Relaxed structures from a DFT study of CH2NH adsorbed on Al-terminated Al3Ta(110)

They can include metastable forms and reference structures, such as a clean host or a free molecule. Learned potentials proposed many of the starting structures, and made any amorphous part.

A slab (Al66CH3NTa18), relaxed in rev-vdW-DF2 with the first 48 atoms held:
89
Lattice="10.8783 0 0 -2.7196 12.8247 0 0 0 25" pbc="T T F"
Al 1.36 2.138 6
Al 4.079 2.138 6
Al 6.799 2.138 6
Al 9.518 2.138 6
Al -1.36 6.412 6
Al 1.36 6.412 6
Al 4.079 6.412 6
Al 6.799 6.412 6
Al -1.36 10.687 6
Al 1.36 10.687 6
Al 4.079 10.687 6
Al 6.799 10.687 6
Al 0 0 7.36
Ta 2.72 0 7.36
Al 5.439 0 7.36
Ta 8.159 0 7.36
Ta 0 4.275 7.36
Al 2.72 4.275 7.36
Ta 5.439 4.275 7.36
Al 8.159 4.275 7.36
Al 0 8.55 7.36
Ta 2.72 8.55 7.36
Al 5.439 8.55 7.36
Ta 8.159 8.55 7.36
Al 1.36 2.138 8.72
Al 4.079 2.138 8.72
Al 6.799 2.138 8.72
Al 9.518 2.138 8.72
Al -1.36 6.412 8.72
Al 1.36 6.412 8.72
Al 4.079 6.412 8.72
Al 6.799 6.412 8.72
Al -1.36 10.687 8.72
Al 1.36 10.687 8.72
Al 4.079 10.687 8.72
Al 6.799 10.687 8.72
Ta 0 0 10.079
Al 2.72 0 10.079
Ta 5.439 0 10.079
Al 8.159 0 10.079
Al 0 4.275 10.079
Ta 2.72 4.275 10.079
Al 5.439 4.275 10.079
Ta 8.159 4.275 10.079
Ta 0 8.55 10.079
Al 2.72 8.55 10.079
Ta 5.439 8.55 10.079
Al 8.159 8.55 10.079
Al 1.367 2.135 11.419
Al 4.092 2.146 11.446
Al 6.787 2.147 11.445
Al 9.51 2.136 11.42
Al -1.36 6.41 11.413
Al 1.36 6.411 11.417
Al 4.081 6.405 11.406
Al 6.798 6.405 11.405
Al -1.362 10.682 11.406
Al 1.354 10.678 11.405
Al 4.084 10.681 11.406
Al 6.802 10.686 11.405
Ta 0.001 4.282 12.782
Ta 2.719 8.57 12.793
Ta 8.159 8.557 12.781
Ta -0.007 12.803 12.769
Ta 5.444 12.806 12.769
Ta 5.438 4.303 12.888
Al 2.719 12.773 12.887
Al 2.714 4.262 13.032
Al 8.164 4.26 13.031
Al -0.003 8.546 13.004
Al 5.441 8.577 12.986
Al -2.72 12.821 12.996
Al 4.059 6.471 14.028
Al 6.817 6.469 14.025
Al -1.361 10.687 14.04
Al 6.803 10.69 14.041
Al 3.991 2.018 14.096
Al 6.886 2.02 14.095
Al 1.334 2.122 14.061
Al 9.545 2.122 14.061
Al -1.355 6.413 14.05
Al 1.356 6.416 14.054
Al 1.344 10.689 14.053
Al 4.089 10.691 14.053
C 5.438 3.814 15.258
N 5.438 2.306 15.354
H 4.554 4.22 15.779
H 6.323 4.22 15.779
H 5.439 1.918 16.308

A slab (Al66CH3NTa18), relaxed in rev-vdW-DF2 with the first 48 atoms held:
89
Lattice="10.8783 0 0 -2.7196 12.8247 0 0 0 25" pbc="T T F"
Al 1.36 2.138 6
Al 4.079 2.138 6
Al 6.799 2.138 6
Al 9.518 2.138 6
Al -1.36 6.412 6
Al 1.36 6.412 6
Al 4.079 6.412 6
Al 6.799 6.412 6
Al -1.36 10.687 6
Al 1.36 10.687 6
Al 4.079 10.687 6
Al 6.799 10.687 6
Al 0 0 7.36
Ta 2.72 0 7.36
Al 5.439 0 7.36
Ta 8.159 0 7.36
Ta 0 4.275 7.36
Al 2.72 4.275 7.36
Ta 5.439 4.275 7.36
Al 8.159 4.275 7.36
Al 0 8.55 7.36
Ta 2.72 8.55 7.36
Al 5.439 8.55 7.36
Ta 8.159 8.55 7.36
Al 1.36 2.138 8.72
Al 4.079 2.138 8.72
Al 6.799 2.138 8.72
Al 9.518 2.138 8.72
Al -1.36 6.412 8.72
Al 1.36 6.412 8.72
Al 4.079 6.412 8.72
Al 6.799 6.412 8.72
Al -1.36 10.687 8.72
Al 1.36 10.687 8.72
Al 4.079 10.687 8.72
Al 6.799 10.687 8.72
Ta 0 0 10.079
Al 2.72 0 10.079
Ta 5.439 0 10.079
Al 8.159 0 10.079
Al 0 4.275 10.079
Ta 2.72 4.275 10.079
Al 5.439 4.275 10.079
Ta 8.159 4.275 10.079
Ta 0 8.55 10.079
Al 2.72 8.55 10.079
Ta 5.439 8.55 10.079
Al 8.159 8.55 10.079
Al 1.363 2.126 11.421
Al 4.074 2.13 11.411
Al 6.804 2.14 11.408
Al 9.524 2.135 11.412
Al 1.355 6.41 11.411
Al 4.074 6.409 11.406
Al 6.791 6.402 11.405
Al 9.515 6.406 11.409
Al 1.355 10.707 11.429
Al 4.078 10.682 11.399
Al 6.806 10.681 11.394
Al -1.351 10.698 11.491
Ta 8.179 0.012 12.771
Ta 0.002 4.272 12.79
Ta 5.437 4.277 12.778
Ta 2.708 8.539 12.779
Ta 8.12 8.522 12.764
Al 5.487 0.016 12.941
Ta 0.035 12.818 12.889
Al 2.717 4.283 12.992
Al 8.158 4.274 13.001
Al 5.413 8.53 12.982
Al -0.025 8.579 12.984
Al -2.708 12.779 13.026
Al 9.526 2.136 14.048
Al 4.11 2.185 14.042
Al 4.068 6.409 14.044
Al 6.787 6.41 14.04
Al 9.505 6.415 14.045
Al 4.106 10.691 14.029
Al 6.708 10.656 14.012
Al 1.367 2.149 14.066
Al 6.812 2.14 14.053
Al 1.344 6.411 14.05
Al 1.498 10.633 14.063
Al -1.59 10.51 14.221
N 0.47 11.877 15.031
H 1.017 12.555 15.575
C -0.688 11.333 15.79
H -1.307 12.159 16.188
H -0.37 10.695 16.633
